Relaxed structures from a DFT study of Zn at the coincidence interface of Ru(0001) with Ti-terminated TiN(111)

They can include metastable forms and reference structures, such as a clean host or a free molecule. Learned potentials proposed many of the starting structures, and made any amorphous part.

A periodic cell (N39Ru95Ti52Zn), relaxed in r2SCAN with the first 42 atoms held:
187
Lattice="10.8172 0 0 -5.4086 9.368 0 5.4086 -3.1227 22.3658" pbc="T T T"
N 11.245 -1.65 18.346
N 12.058 1.209 18.323
N 4.123 1.935 18.346
N 9.988 3.342 18.346
N 8.332 -2.351 18.398
N 14.12 -0.964 18.357
N 6.186 -0.238 18.398
N 9.146 0.509 18.357
N 7.038 2.648 18.37
N 2.091 4.081 18.357
N 4.997 4.837 18.37
N 7.913 5.509 18.37
N 0.021 6.216 18.398
Ti 4.906 -1.505 19.528
Ti 7.875 -0.608 19.528
Ti 10.822 0.037 19.503
Ti 2.873 0.724 19.503
Ti 5.772 1.468 19.542
Ti 11.661 2.865 19.503
Ti 6.649 4.332 19.535
Ti 9.567 5.004 19.542
Ti 1.758 5.74 19.528
Ti 4.608 6.523 19.542
Ti 12.869 -2.195 19.551
Ti 8.705 2.208 19.551
Ti 3.782 3.613 19.551
Ru 5.323 3.512 21.736
Ru 8.022 3.593 21.736
Ru 6.603 5.89 21.736
Ru 10.685 -1.152 21.754
Ru 13.416 -1.059 21.762
Ru 3.972 1.2 21.754
Ru 6.758 1.179 21.762
Ru 9.415 1.167 21.762
Ru 12.058 1.209 21.77
Ru 2.526 3.518 21.762
Ru 10.7 3.578 21.754
Ru 3.865 5.813 21.762
Ru 9.325 6.002 21.762
Ru 8.022 -1.197 21.864
Ru 5.342 -1.083 21.864
Ru 1.175 5.907 21.864
Ru 5.278 0.405 1.529
Ru 7.975 0.435 1.529
Ru 3.952 2.761 1.546
Ru 6.639 2.766 1.532
Ru 9.359 2.781 1.548
Ru -0.083 5.106 1.534
Ru 2.614 5.13 1.532
Ru 5.298 5.125 1.519
Ru 8.012 5.105 1.52
Ru -1.457 7.427 1.532
Ru 1.241 7.455 1.506
Ru 3.935 7.482 1.534
Ru 6.638 7.453 1.549
Ru 2.589 0.399 1.583
Ru 10.684 0.445 1.584
Ru 1.267 2.782 1.585
Ru 5.303 1.978 3.643
Ru 7.996 1.992 3.642
Ru 6.649 4.332 3.638
Ru -2.814 6.666 3.643
Ru -0.103 6.671 3.65
Ru 2.591 6.68 3.648
Ru 5.285 6.673 3.645
Ru 1.231 -0.363 3.671
Ru 3.954 -0.376 3.652
Ru 6.643 -0.36 3.655
Ru 9.333 -0.352 3.652
Ru -0.112 2.001 3.67
Ru 2.605 1.986 3.67
Ru -1.456 4.342 3.654
Ru 1.255 4.348 3.656
Ru 3.953 4.334 3.651
Ru 2.598 0.414 5.792
Ru 5.3 0.421 5.815
Ru 7.996 0.435 5.811
Ru 10.693 0.434 5.792
Ru 1.253 2.778 5.793
Ru 3.965 2.768 5.806
Ru 6.655 2.776 5.819
Ru 9.352 2.79 5.801
Ru -0.114 5.117 5.828
Ru 2.61 5.11 5.824
Ru 5.298 5.108 5.812
Ru 7.998 5.115 5.811
Ru -1.469 7.443 5.819
Ru 6.636 7.436 5.813
Ru 1.243 7.458 5.828
Ru 3.939 7.45 5.821
Ru 3.941 -0.367 7.914
Ru 12.033 -0.364 7.878
Ru 9.344 -0.346 7.912
Ru 2.617 1.97 7.877
Ru 5.326 1.972 7.902
Ru 8.021 2.012 7.898
Ru 10.712 2.016 7.875
Ru 1.257 4.33 7.914
Ru 3.966 4.301 7.945
Ru 6.658 4.329 7.924
Ru 9.344 4.351 7.949
Ru -0.117 6.678 7.941
Ru 2.596 6.659 7.942
Ru 5.278 6.655 7.928
Ru 7.975 6.674 7.929
Ru 6.655 -0.339 7.96
Ru 2.553 0.375 9.967
Ru 10.683 0.493 9.958
Ru 1.313 2.751 9.964
Ru 5.269 0.331 10.106
Ru 8.034 0.429 10.093
Ru 3.972 2.663 10.07
Zn 6.727 2.758 10.092
Ru 9.493 2.846 10.092
Ru -0.044 5.146 10.071
Ru 2.607 5.077 10.079
Ru 5.283 5.087 10.109
Ru 7.999 5.169 10.103
Ru -1.496 7.45 10.073
Ru 1.248 7.457 10.061
Ru 3.886 7.495 10.07
Ru 6.549 7.479 10.065
Ti 5.014 -1.436 12.334
Ti 7.88 -0.74 12.328
Ti 10.825 -0.093 12.3
Ti 2.976 0.796 12.307
Ti 5.812 1.454 12.31
Ti 8.692 2.144 12.288
Ti 0.73 2.923 12.311
Ti 3.734 3.655 12.29
Ti 6.636 4.367 12.303
Ti 9.516 5.053 12.287
Ti 1.637 5.795 12.335
Ti 4.585 6.461 12.285
Ti 7.528 7.207 12.295
N 12.514 -0.466 13.436
N 10.37 1.65 13.434
N 2.458 2.447 13.437
N 9.558 -1.213 13.476
N 4.586 0.255 13.488
N 7.459 0.943 13.491
N 5.384 3.155 13.461
N 8.299 3.83 13.467
N 0.388 4.58 13.48
N 3.308 5.32 13.49
N 6.259 6.015 13.466
N -1.644 6.728 13.491
N 1.238 7.452 13.514
Ti 12.059 1.206 14.637
Ti 11.236 -1.672 14.672
Ti 3.326 -0.952 14.668
Ti 6.222 -0.24 14.686
Ti 9.139 0.483 14.663
Ti 4.145 1.945 14.668
Ti 7.045 2.643 14.669
Ti 9.967 3.361 14.67
Ti 2.068 4.095 14.668
Ti 4.983 4.825 14.67
Ti 7.914 5.528 14.678
Ti -0.001 6.242 14.686
Ti 2.908 6.986 14.685
N 12.9 -2.157 15.913
N 4.984 -1.438 15.938
N 7.893 -0.712 15.938
N 10.811 0.007 15.898
N 2.903 0.733 15.899
N 5.806 1.454 15.921
N 8.717 2.163 15.909
N 11.636 2.888 15.899
N 3.734 3.623 15.913
N 6.647 4.33 15.915
N 9.562 5.04 15.924
N 1.66 5.775 15.937
N 4.578 6.5 15.923
Ti 6.65 -1.915 17.2
Ti 9.563 -1.189 17.169
Ti 12.484 -0.471 17.151
Ti 4.563 0.248 17.169
Ti 7.471 0.971 17.162
Ti 10.39 1.678 17.15
Ti 2.479 2.418 17.154
Ti 5.385 3.139 17.158
Ti 8.314 3.832 17.157
Ti 0.412 4.568 17.17
Ti 3.327 5.302 17.164
Ti 6.248 6.023 17.156
Ti 9.151 6.723 17.165

A periodic cell (N39Ru95Ti52Zn), relaxed in r2SCAN with the first 42 atoms held:
187
Lattice="10.8172 0 0 -5.4086 9.368 0 5.4086 -3.1227 22.3658" pbc="T T T"
N 11.245 -1.65 18.346
N 12.058 1.209 18.323
N 4.123 1.935 18.346
N 9.988 3.342 18.346
N 8.332 -2.351 18.398
N 14.12 -0.964 18.357
N 6.186 -0.238 18.398
N 9.146 0.509 18.357
N 7.038 2.648 18.37
N 2.091 4.081 18.357
N 4.997 4.837 18.37
N 7.913 5.509 18.37
N 0.021 6.216 18.398
Ti 4.906 -1.505 19.528
Ti 7.875 -0.608 19.528
Ti 10.822 0.037 19.503
Ti 2.873 0.724 19.503
Ti 5.772 1.468 19.542
Ti 11.661 2.865 19.503
Ti 6.649 4.332 19.535
Ti 9.567 5.004 19.542
Ti 1.758 5.74 19.528
Ti 4.608 6.523 19.542
Ti 12.869 -2.195 19.551
Ti 8.705 2.208 19.551
Ti 3.782 3.613 19.551
Ru 5.323 3.512 21.736
Ru 8.022 3.593 21.736
Ru 6.603 5.89 21.736
Ru 10.685 -1.152 21.754
Ru 13.416 -1.059 21.762
Ru 3.972 1.2 21.754
Ru 6.758 1.179 21.762
Ru 9.415 1.167 21.762
Ru 12.058 1.209 21.77
Ru 2.526 3.518 21.762
Ru 10.7 3.578 21.754
Ru 3.865 5.813 21.762
Ru 9.325 6.002 21.762
Ru 8.022 -1.197 21.864
Ru 5.342 -1.083 21.864
Ru 1.175 5.907 21.864
Ru 5.277 0.406 1.53
Ru 7.975 0.438 1.53
Ru 3.951 2.762 1.55
Ru 6.637 2.767 1.521
Ru -0.083 5.108 1.53
Ru 2.612 5.131 1.53
Ru 5.297 5.125 1.521
Ru 8.008 5.106 1.522
Ru -1.46 7.428 1.529
Ru 1.239 7.455 1.518
Ru 3.933 7.484 1.531
Ru 2.59 0.4 1.586
Ru 10.681 0.445 1.587
Ru 1.265 2.784 1.587
Ru 9.357 2.783 1.551
Ru 6.636 7.453 1.551
Ru 6.641 -0.356 3.644
Ru 5.299 1.981 3.644
Ru 7.993 1.996 3.643
Ru -1.46 4.341 3.645
Ru 3.95 4.334 3.643
Ru 6.646 4.332 3.642
Ru -2.82 6.668 3.643
Ru -0.108 6.673 3.645
Ru 2.588 6.681 3.643
Ru 5.284 6.675 3.645
Ru 1.229 -0.36 3.675
Ru 3.95 -0.373 3.663
Ru 9.329 -0.347 3.663
Ru -0.118 2.002 3.674
Ru 2.602 1.986 3.674
Ru 1.252 4.35 3.663
Ru 2.595 0.417 5.799
Ru 5.298 0.427 5.813
Ru 7.993 0.445 5.812
Ru 10.685 0.43 5.799
Ru 1.244 2.786 5.798
Ru 3.964 2.769 5.811
Ru 6.649 2.777 5.822
Ru 9.34 2.794 5.811
Ru -0.116 5.121 5.813
Ru 2.602 5.11 5.811
Ru 5.294 5.108 5.822
Ru 7.99 5.117 5.82
Ru -1.479 7.447 5.812
Ru 6.63 7.438 5.81
Ru 1.236 7.457 5.825
Ru 3.934 7.454 5.813
Ru 3.937 -0.368 7.93
Ru 6.659 -0.352 7.922
Ru 12.026 -0.362 7.877
Ru 9.333 -0.342 7.931
Ru 2.608 1.976 7.877
Ru 5.318 1.981 7.929
Ru 8.016 2.018 7.93
Ru 10.702 2.018 7.876
Ru 1.251 4.342 7.927
Ru 3.951 4.303 7.929
Ru 9.344 4.364 7.928
Ru -0.125 6.692 7.922
Ru 2.577 6.662 7.921
Ru 5.268 6.657 7.929
Ru 7.962 6.681 7.931
Ru 6.644 4.333 7.961
Ru 2.532 0.386 9.964
Ru 10.68 0.5 9.966
Ru 1.296 2.754 9.96
Ru 5.279 0.372 10.075
Ru 8.036 0.486 10.1
Ru 3.974 2.65 10.07
Ru 6.686 2.771 10.094
Ru 9.435 2.868 10.07
Ru 2.611 5.048 10.102
Ru -0.063 5.136 10.073
Ru 5.265 5.078 10.092
Ru 7.976 5.154 10.093
Ru -1.544 7.472 10.103
Zn 1.234 7.456 10.092
Ru 3.892 7.493 10.073
Ru 6.517 7.485 10.07
Ti 4.993 -1.427 12.327
Ti 7.905 -0.726 12.326
Ti 10.831 -0.097 12.304
Ti 2.99 0.792 12.303
Ti 5.846 1.484 12.283
Ti 8.697 2.144 12.294
Ti 0.731 2.926 12.304
Ti 3.739 3.654 12.295
Ti 6.653 4.332 12.3
Ti 9.521 5.055 12.284
Ti 1.648 5.774 12.326
Ti 4.591 6.453 12.285
Ti 7.523 7.195 12.295
N 12.519 -0.468 13.436
N 10.381 1.648 13.435
N 2.465 2.442 13.435
N 9.565 -1.213 13.479
N 4.588 0.257 13.48
N 7.47 0.947 13.492
N 5.391 3.151 13.467
N 8.303 3.827 13.467
N 0.393 4.579 13.479
N 3.312 5.314 13.492
N 6.26 6.012 13.467
N -1.645 6.73 13.492
N 1.243 7.454 13.482
Ti 12.06 1.208 14.633
Ti 11.239 -1.676 14.674
Ti 3.324 -0.952 14.672
Ti 6.226 -0.244 14.672
Ti 9.149 0.486 14.672
Ti 4.15 1.939 14.674
Ti 7.051 2.641 14.682
Ti 9.972 3.36 14.674
Ti 2.072 4.091 14.671
Ti 4.987 4.829 14.683
Ti 7.913 5.523 14.681
Ti 0.009 6.249 14.672
Ti 2.902 6.986 14.673
N 12.901 -2.159 15.913
N 4.988 -1.438 15.934
N 7.894 -0.713 15.934
N 10.816 0.006 15.899
N 2.905 0.732 15.899
N 5.808 1.449 15.921
N 8.722 2.162 15.912
N 11.64 2.886 15.898
N 3.736 3.62 15.912
N 6.65 4.331 15.918
N 9.567 5.042 15.921
N 1.661 5.776 15.934
N 4.577 6.502 15.921
Ti 6.65 -1.914 17.197
Ti 9.563 -1.19 17.167
Ti 12.484 -0.47 17.151
Ti 4.565 0.247 17.167
Ti 7.471 0.97 17.161
Ti 10.392 1.678 17.151
Ti 2.482 2.418 17.151
Ti 5.385 3.14 17.158
Ti 8.315 3.831 17.157
Ti 0.412 4.568 17.168
Ti 3.329 5.302 17.161
Ti 6.251 6.023 17.157
Ti 9.151 6.721 17.161

A periodic cell (N39Ru95Ti52Zn), relaxed in r2SCAN with the first 42 atoms held:
187
Lattice="10.8172 0 0 -5.4086 9.368 0 5.4086 -3.1227 22.3658" pbc="T T T"
N 11.245 -1.65 18.346
N 12.058 1.209 18.323
N 4.123 1.935 18.346
N 9.988 3.342 18.346
N 8.332 -2.351 18.398
N 14.12 -0.964 18.357
N 6.186 -0.238 18.398
N 9.146 0.509 18.357
N 7.038 2.648 18.37
N 2.091 4.081 18.357
N 4.997 4.837 18.37
N 7.913 5.509 18.37
N 0.021 6.216 18.398
Ti 4.906 -1.505 19.528
Ti 7.875 -0.608 19.528
Ti 10.822 0.037 19.503
Ti 2.873 0.724 19.503
Ti 5.772 1.468 19.542
Ti 11.661 2.865 19.503
Ti 6.649 4.332 19.535
Ti 9.567 5.004 19.542
Ti 1.758 5.74 19.528
Ti 4.608 6.523 19.542
Ti 12.869 -2.195 19.551
Ti 8.705 2.208 19.551
Ti 3.782 3.613 19.551
Ru 5.323 3.512 21.736
Ru 8.022 3.593 21.736
Ru 6.603 5.89 21.736
Ru 10.685 -1.152 21.754
Ru 13.416 -1.059 21.762
Ru 3.972 1.2 21.754
Ru 6.758 1.179 21.762
Ru 9.415 1.167 21.762
Ru 12.058 1.209 21.77
Ru 2.526 3.518 21.762
Ru 10.7 3.578 21.754
Ru 3.865 5.813 21.762
Ru 9.325 6.002 21.762
Ru 8.022 -1.197 21.864
Ru 5.342 -1.083 21.864
Ru 1.175 5.907 21.864
Ru 5.278 0.406 1.534
Ru 7.973 0.436 1.529
Ru 6.637 2.765 1.521
Ru 9.356 2.783 1.549
Ru -0.085 5.107 1.531
Ru 2.612 5.132 1.529
Ru 5.297 5.124 1.52
Ru 8.009 5.105 1.521
Ru -1.459 7.428 1.532
Ru 1.238 7.456 1.502
Ru 3.934 7.481 1.546
Ru 6.635 7.453 1.549
Ru 2.587 0.4 1.586
Ru 10.682 0.445 1.584
Ru 1.265 2.782 1.585
Ru 3.95 2.763 1.551
Ru 5.299 1.979 3.65
Ru 7.99 1.994 3.641
Ru -1.461 4.343 3.645
Ru 6.647 4.33 3.641
Ru -2.819 6.668 3.645
Ru -0.109 6.673 3.647
Ru 2.586 6.682 3.642
Ru 5.285 6.673 3.645
Ru 1.227 -0.36 3.677
Ru 3.95 -0.372 3.657
Ru 6.639 -0.358 3.657
Ru 9.328 -0.347 3.651
Ru -0.117 2.004 3.671
Ru 2.603 1.986 3.676
Ru 1.251 4.346 3.653
Ru 3.948 4.335 3.652
Ru 2.586 0.412 5.799
Ru 5.302 0.423 5.83
Ru 7.987 0.444 5.809
Ru 10.691 0.435 5.787
Ru 1.242 2.782 5.795
Ru 3.961 2.774 5.819
Ru 6.65 2.78 5.819
Ru 9.339 2.793 5.814
Ru -0.117 5.124 5.82
Ru 2.599 5.112 5.81
Ru 5.295 5.101 5.809
Ru 7.988 5.118 5.82
Ru -1.476 7.447 5.821
Ru 6.634 7.443 5.805
Ru 1.233 7.459 5.811
Ru 3.931 7.456 5.821
Ru 3.932 -0.359 7.918
Ru 12.015 -0.365 7.893
Ru 9.335 -0.337 7.897
Ru 2.606 1.969 7.878
Ru 5.316 1.982 7.935
Ru 8.011 2.012 7.926
Ru 10.699 2.018 7.875
Ru 1.248 4.339 7.909
Ru 3.949 4.315 7.949
Ru 9.339 4.364 7.933
Ru 5.262 6.646 7.898
Ru -0.127 6.683 7.94
Ru 2.585 6.659 7.909
Ru 7.962 6.683 7.93
Ru 6.661 -0.351 7.964
Ru 6.641 4.334 7.959
Ru 1.295 2.758 9.947
Ru 2.528 0.379 9.976
Ru 10.681 0.53 9.989
Zn 3.871 7.505 10.041
Ru 5.289 0.348 10.08
Ru 7.996 0.49 10.098
Ru 3.958 2.661 10.07
Ru 6.695 2.78 10.096
Ru 9.416 2.855 10.07
Ru 2.581 5.043 10.11
Ru -0.043 5.147 10.066
Ru 5.269 5.058 10.121
Ru 7.959 5.159 10.093
Ru 1.2 7.448 10.085
Ru -1.497 7.463 10.071
Ru 6.529 7.48 10.072
Ti 5.016 -1.426 12.338
Ti 7.868 -0.721 12.313
Ti 10.853 -0.082 12.306
Ti 2.989 0.801 12.309
Ti 5.843 1.489 12.287
Ti 8.702 2.147 12.296
Ti 0.733 2.931 12.3
Ti 3.737 3.657 12.297
Ti 6.654 4.323 12.299
Ti 9.519 5.051 12.284
Ti 1.635 5.801 12.336
Ti 4.62 6.417 12.317
Ti 7.53 7.2 12.285
N 9.561 -1.21 13.437
N 12.527 -0.466 13.438
N 10.384 1.651 13.438
N 2.464 2.448 13.437
N 4.591 0.26 13.482
N 7.465 0.947 13.492
N 5.391 3.149 13.47
N 8.305 3.827 13.466
N 0.391 4.584 13.481
N 3.313 5.318 13.492
N 6.261 6.01 13.463
N -1.641 6.727 13.489
N 1.24 7.459 13.515
Ti 12.061 1.211 14.638
Ti 11.233 -1.673 14.664
Ti 3.327 -0.953 14.668
Ti 6.224 -0.234 14.687
Ti 9.15 0.472 14.653
Ti 4.15 1.938 14.676
Ti 7.053 2.642 14.682
Ti 9.974 3.362 14.675
Ti 2.076 4.101 14.667
Ti 4.987 4.824 14.686
Ti 7.909 5.525 14.676
Ti 0 6.245 14.684
Ti 2.911 6.989 14.678
N 12.901 -2.157 15.91
N 4.987 -1.437 15.937
N 7.897 -0.711 15.933
N 10.815 0.006 15.897
N 2.906 0.732 15.899
N 5.808 1.453 15.925
N 8.724 2.16 15.909
N 11.641 2.889 15.898
N 3.735 3.621 15.915
N 6.653 4.33 15.921
N 9.565 5.041 15.923
N 1.663 5.778 15.935
N 4.58 6.502 15.92
Ti 6.651 -1.914 17.198
Ti 9.564 -1.187 17.167
Ti 12.485 -0.47 17.15
Ti 4.563 0.247 17.17
Ti 7.473 0.97 17.16
Ti 10.391 1.678 17.15
Ti 2.481 2.418 17.153
Ti 5.387 3.139 17.158
Ti 8.315 3.834 17.158
Ti 0.414 4.567 17.169
Ti 3.329 5.303 17.163
Ti 6.25 6.024 17.155
Ti 9.152 6.722 17.165

A periodic cell (N39Ru95Ti52Zn), relaxed in r2SCAN with the first 42 atoms held:
187
Lattice="10.8172 0 0 -5.4086 9.368 0 5.4086 -3.1227 22.3658" pbc="T T T"
N 11.245 -1.65 18.346
N 12.058 1.209 18.323
N 4.123 1.935 18.346
N 9.988 3.342 18.346
N 8.332 -2.351 18.398
N 14.12 -0.964 18.357
N 6.186 -0.238 18.398
N 9.146 0.509 18.357
N 7.038 2.648 18.37
N 2.091 4.081 18.357
N 4.997 4.837 18.37
N 7.913 5.509 18.37
N 0.021 6.216 18.398
Ti 4.906 -1.505 19.528
Ti 7.875 -0.608 19.528
Ti 10.822 0.037 19.503
Ti 2.873 0.724 19.503
Ti 5.772 1.468 19.542
Ti 11.661 2.865 19.503
Ti 6.649 4.332 19.535
Ti 9.567 5.004 19.542
Ti 1.758 5.74 19.528
Ti 4.608 6.523 19.542
Ti 12.869 -2.195 19.551
Ti 8.705 2.208 19.551
Ti 3.782 3.613 19.551
Ru 5.323 3.512 21.736
Ru 8.022 3.593 21.736
Ru 6.603 5.89 21.736
Ru 10.685 -1.152 21.754
Ru 13.416 -1.059 21.762
Ru 3.972 1.2 21.754
Ru 6.758 1.179 21.762
Ru 9.415 1.167 21.762
Ru 12.058 1.209 21.77
Ru 2.526 3.518 21.762
Ru 10.7 3.578 21.754
Ru 3.865 5.813 21.762
Ru 9.325 6.002 21.762
Ru 8.022 -1.197 21.864
Ru 5.342 -1.083 21.864
Ru 1.175 5.907 21.864
Ru 5.272 0.405 1.53
Ru 7.972 0.436 1.544
Ru 6.633 2.764 1.519
Ru 9.353 2.781 1.548
Ru -0.088 5.106 1.532
Ru 2.608 5.131 1.533
Ru 5.293 5.123 1.522
Ru 8.005 5.104 1.522
Ru -1.464 7.426 1.531
Ru 1.235 7.453 1.502
Ru 3.929 7.481 1.531
Ru 6.632 7.452 1.55
Ru 2.584 0.4 1.584
Ru 10.678 0.445 1.584
Ru 1.262 2.78 1.587
Ru 3.949 2.761 1.551
Ru 6.634 -0.361 3.643
Ru 7.986 1.995 3.642
Ru -1.467 4.341 3.644
Ru 3.942 4.333 3.648
Ru 6.638 4.331 3.642
Ru -2.827 6.664 3.645
Ru -0.114 6.668 3.644
Ru 5.277 6.67 3.646
Ru 1.223 -0.362 3.672
Ru 3.941 -0.374 3.654
Ru 9.323 -0.352 3.65
Ru -0.124 2 3.677
Ru 2.597 1.983 3.675
Ru 5.293 1.977 3.653
Ru 1.245 4.346 3.656
Ru 2.581 6.678 3.654
Ru 2.58 0.413 5.796
Ru 5.284 0.424 5.815
Ru 7.979 0.436 5.819
Ru 10.679 0.433 5.79
Ru 1.232 2.772 5.798
Ru 3.958 2.762 5.818
Ru 6.637 2.777 5.809
Ru 9.337 2.793 5.8
Ru -0.128 5.118 5.818
Ru 2.591 5.115 5.821
Ru 5.287 5.104 5.822
Ru 7.978 5.113 5.821
Ru -1.486 7.442 5.82
Ru 1.225 7.449 5.808
Ru 3.925 7.446 5.813
Ru 6.618 7.439 5.817
Ru 3.918 -0.367 7.915
Ru 6.64 -0.362 7.906
Ru 9.321 -0.352 7.889
Ru 12.007 -0.365 7.883
Ru 2.599 1.969 7.88
Ru 5.315 1.971 7.946
Ru 8.01 2.014 7.904
Ru 10.682 2.013 7.895
Ru 1.237 4.327 7.907
Ru 3.939 4.301 7.929
Ru 9.33 4.356 7.93
Ru -0.141 6.679 7.936
Ru 5.256 6.654 7.937
Ru 7.95 6.678 7.938
Ru 6.631 4.324 7.958
Ru 2.571 6.662 7.959
Ru 2.516 0.374 9.967
Zn 7.974 0.515 10.045
Ru 10.656 0.491 9.998
Ru 1.285 2.752 9.962
Ru 5.249 0.34 10.082
Ru 3.961 2.652 10.073
Ru 6.661 2.791 10.109
Ru 9.446 2.896 10.088
Ru -0.052 5.147 10.055
Ru 2.58 5.069 10.07
Ru 5.26 5.072 10.094
Ru 7.96 5.149 10.094
Ru 1.201 7.431 10.067
Ru -1.51 7.458 10.081
Ru 3.841 7.483 10.111
Ru 6.5 7.49 10.079
Ti 5.021 -1.422 12.334
Ti 7.907 -0.782 12.343
Ti 10.85 -0.098 12.313
Ti 2.993 0.798 12.303
Ti 5.83 1.503 12.276
Ti 8.709 2.163 12.295
Ti 0.735 2.925 12.306
Ti 3.742 3.659 12.295
Ti 6.657 4.341 12.304
Ti 9.527 5.061 12.284
Ti 1.65 5.799 12.325
Ti 4.606 6.453 12.284
Ti 7.534 7.2 12.292
N 12.531 -0.468 13.444
N 10.387 1.648 13.439
N 2.469 2.446 13.437
N 9.571 -1.216 13.481
N 4.595 0.26 13.482
N 7.469 0.943 13.457
N 5.393 3.154 13.466
N 8.312 3.831 13.464
N 0.399 4.586 13.475
N 3.319 5.32 13.49
N 6.271 6.016 13.469
N -1.636 6.73 13.493
N 1.255 7.458 13.509
Ti 12.065 1.21 14.638
Ti 11.242 -1.678 14.676
Ti 3.334 -0.953 14.669
Ti 6.238 -0.227 14.673
Ti 9.147 0.488 14.661
Ti 4.152 1.94 14.673
Ti 7.059 2.632 14.665
Ti 9.978 3.365 14.672
Ti 2.075 4.095 14.666
Ti 4.994 4.828 14.682
Ti 7.922 5.525 14.679
Ti 0.01 6.248 14.68
Ti 2.914 6.98 14.691
N 12.906 -2.158 15.913
N 4.992 -1.435 15.935
N 7.898 -0.708 15.933
N 10.816 0.007 15.898
N 2.908 0.733 15.9
N 5.811 1.454 15.922
N 8.724 2.162 15.908
N 11.644 2.888 15.898
N 3.738 3.622 15.912
N 6.655 4.33 15.916
N 9.57 5.044 15.923
N 1.664 5.775 15.936
N 4.583 6.5 15.926
Ti 6.65 -1.912 17.198
Ti 9.565 -1.187 17.168
Ti 12.487 -0.47 17.152
Ti 4.565 0.247 17.167
Ti 7.472 0.971 17.162
Ti 10.392 1.678 17.15
Ti 2.483 2.419 17.154
Ti 5.387 3.139 17.158
Ti 8.314 3.831 17.154
Ti 0.415 4.569 17.168
Ti 3.331 5.302 17.162
Ti 6.251 6.024 17.16
Ti 9.153 6.721 17.164
